Relaxed structures from a DFT study of SiHOH adsorbed on Mo(321)

They can include metastable forms and reference structures, such as a clean host or a free molecule. Learned potentials proposed many of the starting structures, and made any amorphous part.

A slab (H2Mo66OSi), relaxed in rev-vdW-DF2 with the first 30 atoms held:
70
Lattice="9.9571 0 0 -1.9914 11.1768 0 0 0 25" pbc="T T F"
Mo 0 0 6
Mo 7.966 1.863 6
Mo 5.974 3.726 6
Mo 3.983 5.588 6
Mo 1.991 7.451 6
Mo 0 9.314 6
Mo 2.987 0.532 6.841
Mo 0.996 2.395 6.841
Mo 8.961 4.258 6.841
Mo 6.97 6.121 6.841
Mo 4.978 7.983 6.841
Mo 2.987 9.846 6.841
Mo 5.974 1.065 7.683
Mo 3.983 2.927 7.683
Mo 1.991 4.79 7.683
Mo 0 6.653 7.683
Mo 7.966 8.516 7.683
Mo 5.974 10.379 7.683
Mo 8.961 1.597 8.525
Mo 6.97 3.46 8.525
Mo 4.978 5.322 8.525
Mo 2.987 7.185 8.525
Mo 0.996 9.048 8.525
Mo -0.996 10.911 8.525
Mo 3.983 0.266 9.366
Mo 1.991 2.129 9.366
Mo 0 3.992 9.366
Mo 7.966 5.854 9.366
Mo 5.974 7.717 9.366
Mo 3.983 9.58 9.366
Mo 6.991 0.785 10.218
Mo 4.992 2.651 10.197
Mo 3.008 4.513 10.218
Mo 1.014 6.385 10.213
Mo -0.976 8.242 10.219
Mo 6.985 10.107 10.226
Mo 0.044 1.305 11.074
Mo 8.005 3.16 11.062
Mo 6.015 5.036 11.063
Mo 4.023 6.899 11.067
Mo 2.032 8.758 11.071
Mo 0.034 10.619 11.068
Mo 3.016 1.848 11.908
Mo 1.047 3.716 11.89
Mo -0.961 5.559 11.913
Mo 7.005 7.424 11.914
Mo 5.014 9.29 11.925
Mo 3.014 11.152 11.87
Mo 5.951 2.391 12.711
Mo 8.013 0.508 12.807
Mo 3.993 4.266 12.759
Mo 2.01 6.119 12.77
Mo 0.02 7.972 12.772
Mo 7.997 9.821 12.788
Mo 0.988 1.074 13.492
Mo 8.938 2.916 13.514
Mo 6.935 4.795 13.509
Mo 4.954 6.663 13.484
Mo 2.949 8.529 13.492
Mo 1.01 10.409 13.478
Mo 3.965 1.615 14.234
Mo 1.968 3.442 14.213
Mo -0.034 5.296 14.221
Mo 7.941 7.153 14.232
Mo 5.949 8.999 14.257
Mo 4.031 10.89 14.285
Si 6.982 1.998 15.006
H 6.783 0.463 15.775
O 6.912 2.65 16.547
H 7.269 3.556 16.594

A slab (H2Mo66OSi), relaxed in rev-vdW-DF2 with the first 30 atoms held:
70
Lattice="9.9571 0 0 -1.9914 11.1768 0 0 0 25" pbc="T T F"
Mo 0 0 6
Mo 7.966 1.863 6
Mo 5.974 3.726 6
Mo 3.983 5.588 6
Mo 1.991 7.451 6
Mo 0 9.314 6
Mo 2.987 0.532 6.841
Mo 0.996 2.395 6.841
Mo 8.961 4.258 6.841
Mo 6.97 6.121 6.841
Mo 4.978 7.983 6.841
Mo 2.987 9.846 6.841
Mo 5.974 1.065 7.683
Mo 3.983 2.927 7.683
Mo 1.991 4.79 7.683
Mo 0 6.653 7.683
Mo 7.966 8.516 7.683
Mo 5.974 10.379 7.683
Mo 8.961 1.597 8.525
Mo 6.97 3.46 8.525
Mo 4.978 5.322 8.525
Mo 2.987 7.185 8.525
Mo 0.996 9.048 8.525
Mo -0.996 10.911 8.525
Mo 3.983 0.266 9.366
Mo 1.991 2.129 9.366
Mo 0 3.992 9.366
Mo 7.966 5.854 9.366
Mo 5.974 7.717 9.366
Mo 3.983 9.58 9.366
Mo 6.993 0.786 10.221
Mo 4.995 2.651 10.198
Mo 3.007 4.514 10.215
Mo 1.015 6.381 10.211
Mo -0.978 8.241 10.215
Mo 6.989 10.105 10.224
Mo 8.011 3.163 11.045
Mo 0.039 1.31 11.077
Mo 6.022 5.034 11.076
Mo 4.023 6.898 11.065
Mo 2.028 8.759 11.068
Mo 0.041 10.617 11.068
Mo 3.013 1.839 11.907
Mo 1.041 3.717 11.903
Mo -0.959 5.558 11.921
Mo 7.01 7.423 11.907
Mo 5.018 9.278 11.911
Mo 3.029 11.144 11.911
Mo 5.958 2.394 12.717
Mo 7.999 0.487 12.799
Mo 3.987 4.258 12.755
Mo 2.007 6.119 12.774
Mo 0.033 7.974 12.764
Mo 8.003 9.825 12.785
Mo 1.012 1.058 13.476
Mo 6.928 4.822 13.52
Mo 4.94 6.664 13.487
Mo 2.96 8.538 13.497
Mo 0.993 10.394 13.495
Mo 8.987 2.922 13.559
Mo 3.942 1.61 14.21
Mo 1.994 3.462 14.222
Mo -0.006 5.347 14.235
Mo 7.936 7.153 14.227
Mo 5.946 8.999 14.244
Mo 4.04 10.829 14.295
Si 7.085 2.057 14.852
H 8.587 2.626 15.382
O 6.623 1.161 16.241
H 7.347 0.849 16.82

A slab (H2Mo66OSi), relaxed in rev-vdW-DF2 with the first 30 atoms held:
70
Lattice="9.9571 0 0 -1.9914 11.1768 0 0 0 25" pbc="T T F"
Mo 0 0 6
Mo 7.966 1.863 6
Mo 5.974 3.726 6
Mo 3.983 5.588 6
Mo 1.991 7.451 6
Mo 0 9.314 6
Mo 2.987 0.532 6.841
Mo 0.996 2.395 6.841
Mo 8.961 4.258 6.841
Mo 6.97 6.121 6.841
Mo 4.978 7.983 6.841
Mo 2.987 9.846 6.841
Mo 5.974 1.065 7.683
Mo 3.983 2.927 7.683
Mo 1.991 4.79 7.683
Mo 0 6.653 7.683
Mo 7.966 8.516 7.683
Mo 5.974 10.379 7.683
Mo 8.961 1.597 8.525
Mo 6.97 3.46 8.525
Mo 4.978 5.322 8.525
Mo 2.987 7.185 8.525
Mo 0.996 9.048 8.525
Mo -0.996 10.911 8.525
Mo 3.983 0.266 9.366
Mo 1.991 2.129 9.366
Mo 0 3.992 9.366
Mo 7.966 5.854 9.366
Mo 5.974 7.717 9.366
Mo 3.983 9.58 9.366
Mo 6.995 0.786 10.215
Mo 4.993 2.655 10.198
Mo 3.006 4.512 10.219
Mo 1.014 6.38 10.213
Mo -0.977 8.242 10.22
Mo 6.987 10.11 10.229
Mo 8.005 3.163 11.033
Mo 0.037 1.314 11.082
Mo 6.019 5.036 11.075
Mo 4.023 6.896 11.066
Mo 2.028 8.759 11.071
Mo 0.042 10.619 11.071
Mo 3.017 1.839 11.907
Mo 1.041 3.713 11.901
Mo -0.959 5.551 11.924
Mo 7.004 7.429 11.91
Mo 5.019 9.278 11.91
Mo 3.03 11.154 11.904
Mo 5.972 2.401 12.709
Mo 8.009 0.5 12.818
Mo 3.985 4.257 12.761
Mo 2.006 6.128 12.776
Mo 0.014 7.975 12.769
Mo 8.004 9.832 12.787
Mo 1.021 1.071 13.484
Mo 6.93 4.819 13.507
Mo 4.942 6.664 13.489
Mo 2.937 8.501 13.482
Mo 0.991 10.404 13.5
Mo 8.95 2.913 13.563
Mo 4.018 1.603 14.24
Mo 1.992 3.453 14.213
Mo -0.018 5.336 14.233
Mo 7.937 7.162 14.225
Mo 5.941 9.013 14.238
Mo 3.999 10.887 14.232
Si 7.011 2.049 14.982
H 8.677 2.521 15.312
O 6.609 2.326 16.584
H 7.221 2.883 17.097

A slab (H2Mo66OSi), relaxed in rev-vdW-DF2 with the first 30 atoms held:
70
Lattice="9.9571 0 0 -1.9914 11.1768 0 0 0 25" pbc="T T F"
Mo 0 0 6
Mo 7.966 1.863 6
Mo 5.974 3.726 6
Mo 3.983 5.588 6
Mo 1.991 7.451 6
Mo 0 9.314 6
Mo 2.987 0.532 6.841
Mo 0.996 2.395 6.841
Mo 8.961 4.258 6.841
Mo 6.97 6.121 6.841
Mo 4.978 7.983 6.841
Mo 2.987 9.846 6.841
Mo 5.974 1.065 7.683
Mo 3.983 2.927 7.683
Mo 1.991 4.79 7.683
Mo 0 6.653 7.683
Mo 7.966 8.516 7.683
Mo 5.974 10.379 7.683
Mo 8.961 1.597 8.525
Mo 6.97 3.46 8.525
Mo 4.978 5.322 8.525
Mo 2.987 7.185 8.525
Mo 0.996 9.048 8.525
Mo -0.996 10.911 8.525
Mo 3.983 0.266 9.366
Mo 1.991 2.129 9.366
Mo 0 3.992 9.366
Mo 7.966 5.854 9.366
Mo 5.974 7.717 9.366
Mo 3.983 9.58 9.366
Mo 6.994 0.785 10.217
Mo 4.992 2.654 10.194
Mo 3.007 4.51 10.216
Mo 1.013 6.384 10.207
Mo -0.978 8.245 10.217
Mo 6.985 10.11 10.23
Mo 0.037 1.311 11.079
Mo 8.012 3.157 11.067
Mo 6.016 5.037 11.073
Mo 4.024 6.895 11.063
Mo 2.026 8.761 11.069
Mo 0.04 10.622 11.069
Mo 3.011 1.843 11.905
Mo 1.046 3.719 11.897
Mo -0.956 5.565 11.916
Mo 7.006 7.429 11.915
Mo 5.019 9.282 11.91
Mo 3.024 11.146 11.9
Mo 5.95 2.398 12.689
Mo 3.992 4.264 12.759
Mo 2.028 6.139 12.759
Mo 0.017 7.985 12.766
Mo 8.004 9.835 12.787
Mo 8.017 0.502 12.854
Mo 1.009 1.083 13.489
Mo 8.937 2.922 13.537
Mo 6.922 4.811 13.541
Mo 4.957 6.664 13.491
Mo 2.927 8.49 13.489
Mo 0.987 10.411 13.499
Mo 4.032 1.607 14.244
Mo 1.987 3.456 14.202
Mo -0.029 5.345 14.223
Mo 7.939 7.199 14.227
Mo 5.93 9.01 14.246
Mo 3.965 10.845 14.235
H 8.426 4.186 14.874
Si 6.978 1.909 14.953
O 7.023 2.282 16.578
H 7.739 2.884 16.849

A slab (H2Mo66OSi), relaxed in rev-vdW-DF2 with the first 30 atoms held:
70
Lattice="9.9571 0 0 -1.9914 11.1768 0 0 0 25" pbc="T T F"
Mo 0 0 6
Mo 7.966 1.863 6
Mo 5.974 3.726 6
Mo 3.983 5.588 6
Mo 1.991 7.451 6
Mo 0 9.314 6
Mo 2.987 0.532 6.841
Mo 0.996 2.395 6.841
Mo 8.961 4.258 6.841
Mo 6.97 6.121 6.841
Mo 4.978 7.983 6.841
Mo 2.987 9.846 6.841
Mo 5.974 1.065 7.683
Mo 3.983 2.927 7.683
Mo 1.991 4.79 7.683
Mo 0 6.653 7.683
Mo 7.966 8.516 7.683
Mo 5.974 10.379 7.683
Mo 8.961 1.597 8.525
Mo 6.97 3.46 8.525
Mo 4.978 5.322 8.525
Mo 2.987 7.185 8.525
Mo 0.996 9.048 8.525
Mo -0.996 10.911 8.525
Mo 3.983 0.266 9.366
Mo 1.991 2.129 9.366
Mo 0 3.992 9.366
Mo 7.966 5.854 9.366
Mo 5.974 7.717 9.366
Mo 3.983 9.58 9.366
Mo 6.986 0.793 10.219
Mo 4.999 2.649 10.221
Mo 3.008 4.514 10.226
Mo 1.02 6.37 10.198
Mo -0.989 8.247 10.179
Mo 6.987 10.109 10.219
Mo 2.031 8.768 11.043
Mo 0.042 1.309 11.075
Mo 8.007 3.172 11.081
Mo 6.017 5.03 11.07
Mo 4.023 6.901 11.069
Mo 0.044 10.627 11.071
Mo 3.024 1.821 11.923
Mo 1.032 3.701 11.918
Mo -0.952 5.567 11.898
Mo 7 7.435 11.887
Mo 5.032 9.294 11.9
Mo 3.022 11.133 11.932
Mo -0.002 7.986 12.619
Mo 7.978 0.536 12.783
Mo 5.991 2.385 12.773
Mo 4.013 4.243 12.787
Mo 2.034 6.098 12.778
Mo 7.973 9.848 12.759
Mo 0.959 1.083 13.49
Mo 8.922 2.95 13.488
Mo 6.965 4.821 13.502
Mo 4.995 6.654 13.484
Mo 2.975 8.492 13.532
Mo 0.927 10.405 13.621
Mo 3.967 1.568 14.228
Mo 1.956 3.457 14.231
Mo 7.984 7.187 14.233
Mo 5.99 9.021 14.219
Mo 3.994 10.905 14.233
Mo 0.041 5.415 14.272
Si 0.883 7.807 14.965
H 2.492 8.15 15.319
O 0.498 9.397 15.695
H -0.466 9.513 15.833
